Relaxed crystal structures

FeNb2O6 (Pbcn), relaxed in r2SCAN:
{"group": "Pbcn", "cell": {"a": 14.202, "b": 5.737, "c": 5.034}, "sites": [["Fe", "4c", 0, 0.1631, 0.25], ["Nb", "8d", 0.1601, 0.3172, 0.7415], ["O", "8d", 0.0796, 0.1171, 0.9032], ["O", "8d", 0.0954, 0.3948, 0.4163], ["O", "8d", 0.2445, 0.3757, 0.0691]]}

Gd2MoO6 (P212121), relaxed in r2SCAN:
{"group": "P2_12_12_1", "cell": {"a": 5.275, "b": 9.123, "c": 10.009}, "sites": [["Gd", "4a", 0.0231, 0.1028, 0.4656], ["Gd", "4a", 0.032, 0.2201, 0.8738], ["Mo", "4a", 0.0411, 0.4943, 0.3464], ["O", "4a", 0.0733, 0.8464, 0.0278], ["O", "4a", 0.1754, 0.952, 0.2911], ["O", "4a", 0.187, 0.6363, 0.82], ["O", "4a", 0.1891, 0.6379, 0.2383], ["O", "4a", 0.2257, 0.1108, 0.0654], ["O", "4a", 0.2523, 0.5909, 0.4923]]}
